Relaxed structures: amorphous C95Si5 at 3.317 g/cm³

A learned potential made each cell by melting and quenching, and DFT then relaxed it at 0 K.

A cell of the glass, at a fixed density (C95Si5), relaxed in r2SCAN+rVV10:
100
Lattice="8.6246 0 0 0 8.6246 0 0 0 8.6246" pbc="T T T"
C 2.128 5.987 0.04
C 7.139 3.432 0.091
C 4.255 0.681 0.224
C 7.361 1.971 0.364
C 1.728 2.216 0.447
C 2.376 4.518 0.369
C 2.987 7.059 0.541
C 1.119 3.626 0.616
C 6.372 7.946 0.938
C 5.619 5.397 0.963
C 3.485 4.147 1.322
C 6.51 4.073 1.302
C 5.023 0.298 1.506
C 7.151 1.416 1.636
C 6.341 6.578 1.613
C 4.317 5.342 1.727
C 1.941 1.519 1.751
C 3.592 6.714 1.779
C 7.466 8.584 1.781
C 5.444 3.103 1.875
C 0.326 8.168 1.937
C 0.461 3.725 1.97
C 5.733 1.647 2.236
C 1.434 0.309 2.347
C 7.684 4.466 2.267
C 7.659 6.011 2.257
C 0.321 6.814 2.483
C 4.421 7.858 2.496
C 2.904 3.582 2.586
C 2.698 2.162 2.669
Si 1.95 6.015 2.755
C 1.517 4.217 2.87
C 5.685 7.183 2.896
Si 8.418 2.166 3.047
C 4.706 5.049 3.104
C 5.206 3.718 3.153
C 6.957 8.078 3.195
C 7.851 6.795 3.522
C 7.513 3.719 3.6
C 3.869 3.95 3.643
C 2.307 0.13 3.767
C 5.9 1.765 3.937
C 5.183 6.158 3.891
C 3.741 8.097 3.886
C 2.469 1.667 4.031
C 7.048 0.727 4.053
C 6.195 3.379 4.156
C 1.171 3.905 4.312
C 1.088 2.294 4.358
C 2.603 5.911 4.484
C 8.335 4.365 4.643
C 3.881 6.629 4.609
C 7.692 5.938 4.739
C 1.491 8.106 4.798
C 4.571 0.116 4.975
C 6.128 5.782 4.954
C 4.832 1.537 5.064
C 3.522 3.685 5.068
C 3.418 2.167 5.157
C 2.27 4.512 5.154
C 1.676 6.76 5.156
C 6.993 0.109 5.437
C 5.889 4.391 5.426
C 0.624 0.16 5.542
C 5.776 8.093 5.471
C 0.574 1.585 5.572
C 8.05 3.694 5.996
C 8.21 6.524 6.049
C 4.546 4.114 6.119
C 0.981 6.124 6.096
C 5.628 6.77 6.065
Si 7.441 1.909 6.247
C 4.157 6.615 6.168
C 8.111 8.06 6.177
C 2.857 1.772 6.529
C 6.921 4.435 6.549
C 1.628 4.796 6.491
C 5.543 1.794 6.562
Si 3.706 8.442 6.64
C 1.375 2.111 6.716
C 0.649 3.652 6.869
C 4.073 5.315 7.036
C 7.448 5.791 7.113
C 5.004 3.08 7.188
C 6.208 6.543 7.423
C 5.237 0.43 7.587
C 2.667 5.054 7.581
C 6.126 3.955 7.692
C 7.886 8.393 7.687
C 8.091 1.278 7.928
C 1.033 1.417 8.001
C 5.395 5.381 8.059
C 6.417 7.98 8.064
C 1.571 0.029 8.158
Si 3.576 2.326 8.223
C 8.406 5.438 8.197
C 0.051 3.979 8.266
C 0.517 7.761 8.276
C 0.725 6.367 8.449
C 2.947 8.334 8.615

A cell of the glass, at a fixed density (C95Si5), relaxed in r2SCAN+rVV10:
100
Lattice="8.6246 0 0 0 8.6246 0 0 0 8.6246" pbc="T T T"
C 1.04 2.254 0.011
C 6.338 5.422 0.334
C 7.716 6.056 0.261
C 6.894 8.457 0.623
C 6.502 3.872 0.805
C 5.414 7.986 0.781
C 4.085 5.25 1.03
C 0.633 7.83 1.016
Si 0.499 5.12 1.091
C 7.813 7.383 1.102
C 5.371 3.004 1.317
C 5.465 6.202 1.273
C 3.443 1.028 1.412
C 5.656 1.683 1.542
C 0.77 1.83 1.502
C 3.019 2.637 1.539
Si 3.145 6.827 1.499
C 6.967 1.028 1.635
C 1.394 6.618 1.612
C 4.808 0.481 1.714
C 7.656 3.516 1.653
C 4.117 3.757 1.714
C 1.033 0.342 1.929
C 7.991 2.114 1.97
C 2.541 0.154 2.134
C 1.695 2.708 2.416
C 1.248 4.112 2.513
C 8.362 4.355 2.619
C 6.106 6.336 2.612
C 7.386 7.244 2.568
C 6.794 0.114 2.902
C 5.237 8.575 3.083
C 4.317 4.011 3.181
C 1.399 6.526 3.182
C 0.438 0.024 3.386
C 3.743 6.56 3.352
C 5.158 7.112 3.486
C 0.077 7.173 3.532
C 2.802 0.149 3.611
C 8.155 2.063 3.577
Si 5.986 4.801 3.577
C 1.841 5.053 3.615
C 3.43 5.112 3.847
C 7.78 0.679 3.856
C 1.177 2.172 3.86
C 4.291 0.621 4.008
C 7.683 4.369 4.012
C 2.625 7.333 3.965
C 1.504 0.716 4.206
Si 4.452 2.459 4.162
C 7.529 2.954 4.639
C 1.125 4.529 4.833
C 5.725 6.92 4.913
C 8.438 6.798 4.96
C 1.235 3.114 5.091
C 8.391 5.241 5.122
C 6.054 2.579 5.209
C 5.485 5.434 5.173
C 7.403 0.426 5.303
C 4.726 0.353 5.443
C 3.942 5.16 5.352
C 2.459 7.317 5.486
C 7.17 7.532 5.477
C 1.201 0.347 5.655
C 3.387 2.491 5.655
C 6.102 1.119 5.775
C 0.963 7.382 5.803
C 8.592 2.67 5.853
C 4.803 7.439 5.899
C 3.528 6.479 6.052
C 0.01 1.09 6.173
C 3.734 1.049 6.29
C 3.901 3.706 6.319
C 2.524 0.129 6.351
C 5.508 3.513 6.412
C 6.103 4.9 6.399
C 7.695 4.997 6.517
C 6.996 7.434 7.003
C 8.144 3.581 7.079
C 5.509 7.115 7.213
C 6.092 1.165 7.349
C 0.741 6.893 7.261
C 7.961 6.325 7.432
C 1.757 5.811 7.519
C 3.17 6.223 7.511
C 5.494 5.574 7.643
C 0.019 0.727 7.672
C 4.516 0.837 7.651
C 3.145 3.859 7.719
C 1.74 4.461 7.691
C 7.167 0.176 7.839
Si 6.539 2.89 7.77
C 2.421 8.545 7.895
C 0.591 3.605 8.137
C 4.724 7.992 8.116
C 4.025 5.126 8.161
C 0.962 8.184 8.166
C 3.344 7.445 8.328
C 3.273 1.131 8.53
C 2.655 2.503 8.605

A cell of the glass, at a fixed density (C95Si5), relaxed in r2SCAN+rVV10:
100
Lattice="8.6246 0 0 0 8.6246 0 0 0 8.6246" pbc="T T T"
C 2.877 0.759 0.062
C 1.241 3.304 0.117
C 8.546 4.201 0.071
C 1.381 0.585 0.165
C 3.799 3.995 0.528
C 3.612 8.172 0.517
C 7.938 1.919 0.572
C 7.458 3.248 0.561
C 4.435 2.588 0.685
C 0.94 6.33 0.78
Si 6.553 7.725 0.799
C 3.383 1.669 1.043
C 0.127 5.278 1.064
C 2.889 4.423 1.516
C 3.153 7.369 1.527
C 1.827 3.408 1.576
C 6.564 3.488 1.627
C 1.036 8.582 1.578
C 1.653 7.191 1.797
C 8.163 8.399 1.782
C 7.81 1.274 1.901
C 5.366 2.707 1.862
Si 6.027 0.992 2.103
C 2.533 2.033 2.078
C 8.431 4.818 2.426
C 4.011 6.586 2.364
C 1.465 1.048 2.528
C 0.775 3.533 2.666
C 7.039 4.296 2.695
C 3.274 5.263 2.659
C 0.21 1.907 2.822
Si 5.703 5.707 2.754
C 7.55 7.284 2.842
C 4.605 3.063 3.174
C 1.331 6.625 3.227
C 3.33 2.234 3.297
C 4.366 4.517 3.342
C 8.531 6.075 3.321
C 2.201 5.378 3.67
C 5.925 0.439 3.782
C 1.983 0.526 3.86
C 3.439 0.826 3.875
C 1.534 3.968 3.927
Si 4.394 7.875 3.9
C 6.97 8 4.061
C 6.849 3.655 4.182
C 1.678 7.721 4.244
C 8.605 1.647 4.28
C 2.389 2.774 4.358
C 5.485 2.915 4.426
C 1.388 1.617 4.736
C 8.323 5.476 4.768
C 5.749 5.746 4.814
C 8.056 0.085 4.872
C 5.545 1.49 4.891
C 8.047 2.915 4.853
C 4.309 4.953 4.87
C 0.503 4.091 4.997
C 2.866 5.746 4.981
C 2.952 7.249 4.96
C 5.95 7.161 5.042
C 6.937 4.867 5.098
C 4.045 1.206 5.239
C 0.621 7.852 5.306
C 3.34 2.615 5.512
C 4.517 3.585 5.545
C 0.357 6.423 5.764
C 7.221 0.243 6.078
C 6.461 1.516 6.119
C 1.77 5.695 6.09
C 1.357 1.455 6.221
C 7.561 2.655 6.247
C 6.269 7.743 6.402
C 2.765 7.85 6.366
C 1.392 8.562 6.438
C 3.874 0.3 6.514
C 1.127 4.374 6.463
C 7.193 4.122 6.573
C 2.539 2.288 6.748
C 0.13 1.936 7
C 4.778 3.611 7.08
C 8.405 6.223 7.174
C 2.336 6.526 7.224
C 5.184 8.497 7.187
C 8.442 4.713 7.256
C 5.832 1.216 7.449
C 2.108 3.572 7.427
C 6.001 4.417 7.355
C 3.46 1.388 7.471
C 6.976 6.738 7.498
Si 7.762 0.525 7.755
C 3.513 4.275 7.752
C 5.926 5.71 7.759
C 3.48 5.761 7.756
C 0.799 8.282 7.804
C 4.771 2.206 7.854
C 0.979 6.812 8.015
C 4.669 6.331 8.05
C 4.813 7.722 8.446
C 0.626 1.975 8.477

A cell of the glass, at a fixed density (C95Si5), relaxed in r2SCAN+rVV10:
100
Lattice="8.6246 0 0 0 8.6246 0 0 0 8.6246" pbc="T T T"
C 0.478 3.479 0.148
C 8.11 4.634 0.457
C 8.601 6.004 0.595
C 2.783 3.249 0.651
C 2.076 0.941 0.833
C 6.186 6.675 0.838
C 8.376 8.344 0.79
C 7.445 0.992 1.008
C 3.949 5.43 1.009
C 1.983 7.135 1.016
C 5.783 3.858 1.168
C 7.622 6.993 1.239
C 4.842 1.478 1.294
C 4.168 7.918 1.303
C 5.479 7.884 1.272
C 1.215 8.431 1.407
C 3.584 0.593 1.522
C 1.964 2.223 1.488
C 0.623 2.864 1.479
C 5.402 5.343 1.503
C 3.341 6.783 1.539
C 3.069 4.276 1.622
C 1.124 6.115 1.612
C 6.048 0.581 1.653
C 7.964 2.132 1.855
C 4.884 2.817 2.068
C 6.942 3.372 2.052
C 7.844 4.497 2.172
C 1.823 4.9 2.224
C 0.633 3.994 2.503
C 3.57 3.308 2.707
C 7.665 6.907 2.735
C 2.549 2.161 2.898
C 0.533 6.819 2.922
C 1.06 8.216 2.906
C 3.31 0.739 3.014
C 5.578 5.513 3.026
C 5.953 3.014 3.147
C 7.13 5.589 3.15
C 3.251 6.73 3.07
C 6.064 0.543 3.216
C 8.139 1.728 3.306
C 2.556 5.36 3.55
C 2.464 8.124 3.543
C 8.528 0.314 3.641
C 4.636 6.579 3.617
C 7.193 8.087 3.603
C 4.632 0.625 3.769
C 6.647 1.826 3.763
Si 0.978 2.756 3.808
C 5.248 4.3 3.906
C 3.704 4.103 3.972
Si 0.93 5.793 4.439
C 7.641 5.364 4.585
C 4.576 6.73 4.931
C 2.394 8.072 5.037
C 0.063 0.057 5.133
C 7.26 7.787 5.113
C 4.487 0.416 5.16
C 3.556 3.409 5.334
C 7.172 4.175 5.322
Si 7.137 2.26 5.428
C 5.668 4.505 5.373
C 1.149 2.844 5.557
C 3.73 7.78 5.592
C 6.976 6.412 5.681
C 5.446 5.991 5.805
C 1.305 8.499 5.776
C 7.455 0.411 5.851
C 2.471 2.819 5.97
C 4.979 1.022 6.231
C 4.792 3.559 6.152
C 5.651 2.277 6.415
C 0.011 2.737 6.491
C 8.031 4.134 6.623
Si 0.931 5.411 6.601
C 3.921 7.615 7.117
C 7.205 6.105 7.273
C 4.809 6.334 7.253
C 1.273 8.591 7.272
C 7.373 0.249 7.358
C 2.494 2.495 7.393
C 4.807 0.29 7.512
C 4.569 3.913 7.639
C 2.437 5.161 7.622
C 6.1 8.235 7.665
C 7.181 4.599 7.818
C 8.563 6.586 7.768
C 0.146 2.228 7.898
C 6.087 2.295 7.884
C 6.07 6.792 7.943
Si 2.283 7.125 7.863
C 8.566 8.104 7.889
C 1.58 1.325 7.957
C 3.952 5.227 7.96
C 7.4 1.531 8.194
C 3.755 2.714 8.198
C 1.892 3.795 8.231
C 5.938 3.74 8.284
C 4.816 1.636 8.452

A cell of the glass, at a fixed density (C95Si5), relaxed in r2SCAN+rVV10:
100
Lattice="8.6246 0 0 0 8.6246 0 0 0 8.6246" pbc="T T T"
C 4.874 8.044 0.113
Si 7.244 5.665 0.159
C 6.873 2.996 0.326
C 2.003 5.407 0.305
C 4.508 6.609 0.287
C 7.209 0.147 0.399
C 2.908 1.008 0.698
C 5.75 2.053 0.673
C 0.564 1.919 0.79
C 0.399 3.485 0.888
C 3.07 6.287 1.026
C 1.768 0.025 1.095
C 8.556 6.598 1.111
C 4.205 3.775 1.203
C 5.659 6.01 1.199
C 7.589 3.68 1.27
C 6.33 0.886 1.351
C 7.611 7.741 1.399
C 1.529 4.424 1.545
C 5.315 8.364 1.462
C 4.703 2.481 1.739
C 2.183 7.385 1.797
C 0.761 0.889 1.918
C 3.648 1.369 1.983
C 2.955 4.09 2.017
C 4.949 4.946 1.986
C 6.185 7.207 1.986
C 3.592 5.486 2.22
C 0.791 6.671 2.373
C 8.155 0.027 2.474
C 4.337 0.063 2.476
C 6.881 0.909 2.832
C 1.265 1.688 3.001
Si 7.216 3.815 3.037
C 1.053 5.34 2.953
C 3.125 7.716 2.953
C 2.75 1.849 3.175
C 3.227 3.266 3.249
C 4.781 2.986 3.296
C 5.472 4.319 3.3
C 3.47 6.336 3.446
C 0.091 7.628 3.44
C 5.474 0.139 3.558
C 6.004 7.316 3.593
C 7.414 2.084 3.696
C 0.311 2.207 3.781
C 8.459 4.808 3.925
C 2.203 5.49 3.978
C 2.513 8.322 4.194
C 2.681 4.105 4.311
C 4.778 6.467 4.322
C 7.448 7.215 4.363
C 1.081 8.226 4.437
C 3.151 1.014 4.464
C 5.118 5.033 4.638
C 4.681 0.778 4.669
C 5.115 2.208 4.667
Si 0.99 3.494 4.804
C 7.707 5.758 4.949
C 6.645 2.131 5.056
C 0.354 0.45 5.316
C 2.021 7.414 5.319
C 3.702 4.281 5.368
C 1.695 5.951 5.385
C 6.328 5.189 5.617
C 7.76 8.298 5.598
C 4.14 2.806 5.788
C 4.703 7.084 5.759
C 2.957 1.718 5.851
C 4.679 0.008 6.022
C 0.09 5.931 6.106
C 6.954 0.936 6.159
C 0.565 1.433 6.203
C 1.634 2.408 6.235
Si 6.54 3.499 6.325
C 2.786 5.259 6.303
C 5.811 6.291 6.607
C 3.564 6.493 6.67
C 8.283 7.302 6.689
C 2.452 7.705 6.706
C 3.356 0.37 6.792
C 5.797 0.555 6.966
C 8.027 1.548 7.121
C 4.918 2.875 7.073
C 6.899 6.971 7.445
C 1.058 7.565 7.55
C 7.674 2.952 7.626
C 1.678 3.089 7.582
C 0.049 5.179 7.559
C 4.623 5.922 7.608
C 2.489 4.46 7.682
C 5.077 1.608 7.902
C 0.328 3.71 7.955
C 6.242 8.188 7.984
Si 4.21 4.173 8.065
C 3.916 0.59 8.223
C 1.052 0.177 8.369
C 0.84 6.264 8.443
C 8.374 0.91 8.468
C 1.815 1.803 8.572

A cell of the glass, at a fixed density (C95Si5), relaxed in r2SCAN+rVV10:
100
Lattice="8.6246 0 0 0 8.6246 0 0 0 8.6246" pbc="T T T"
C 7.754 3.031 0.124
C 2.047 5.986 0.213
C 3.176 3.739 0.358
C 0.618 6.031 0.367
C 7.439 7.867 0.434
C 0.333 7.564 0.453
C 4.864 8.434 0.503
C 3.273 8.589 0.53
C 1.5 3.345 0.584
C 7.191 0.772 0.708
C 5.636 1.205 0.735
C 3.012 1.445 0.838
C 1.508 1.736 0.759
C 2.764 6.325 1.334
Si 6.805 5.315 1.607
C 3.663 4.161 1.731
C 0.313 5.262 1.746
C 6.657 7.202 1.713
C 5.231 7.635 1.694
C 2.512 7.737 1.656
C 1.03 8.124 1.842
C 0.94 3.833 1.881
C 0.786 1.037 1.969
C 7.873 1.227 1.972
Si 7.925 3.058 1.989
C 5.15 1.774 2.077
C 3.569 1.848 2.198
C 3.431 5.477 2.16
C 3.209 3.221 2.756
Si 5.647 3.559 2.824
Si 3.806 8.062 2.878
C 0.277 7.415 3.031
C 7.397 7.695 3.032
C 7.16 0.586 3.085
C 5.665 0.942 3.148
C 1.707 3.251 3.125
C 0.609 5.984 3.051
C 2.863 1.057 3.271
C 1.406 1.614 3.265
C 7.321 3.389 3.738
C 3.41 5.741 3.689
C 4.124 3.42 3.921
C 1.84 5.572 4.042
Si 8.242 4.884 4.236
C 4.933 0.772 4.306
C 3.88 7.034 4.349
C 7.684 0.955 4.399
C 1.368 4.15 4.395
C 4.234 4.775 4.392
C 6.863 7.276 4.411
C 3.528 1.149 4.547
C 0.52 1.381 4.514
C 7.89 2.368 4.739
C 5.335 7.191 4.915
C 3.88 2.598 5.123
C 1.644 6.391 5.339
C 7.758 6.387 5.273
C 6.978 8.594 5.252
C 5.116 4.973 5.415
C 0.422 7.176 5.36
C 5.467 8.619 5.377
C 2.715 0.296 5.548
C 2.884 7.328 5.521
C 1.247 0.835 5.767
C 5.172 2.598 5.875
C 5.727 3.818 5.922
C 1.663 3.869 5.891
C 5.489 6.263 6.046
C 2.949 3.103 6.103
C 7.865 2.704 6.219
C 0.43 8.301 6.397
C 7.582 0.044 6.588
C 1.499 5.309 6.562
C 6.939 6.349 6.584
C 4.926 0.376 6.739
C 3.367 0.638 6.832
C 0.649 3.042 6.751
C 6.893 3.81 6.753
C 5.65 1.662 6.941
C 7.269 1.478 6.977
C 1.377 1.801 6.991
C 3.251 6.974 7.038
C 2.898 2.065 7.153
C 4.713 6.677 7.281
C 7.321 5.173 7.35
C 2.592 5.689 7.521
C 6.889 7.673 7.559
C 0.19 5.171 7.748
C 5.369 7.949 7.733
C 2.717 8.246 7.792
C 1.074 8.314 7.885
C 3.651 4.767 8.006
C 0.418 3.706 8.127
C 4.848 5.432 8.105
C 0.792 1.16 8.183
C 6.397 3.445 8.207
C 7.9 1.577 8.32
C 5.291 2.261 8.292
C 3.648 2.401 8.465
C 6.211 4.927 8.504
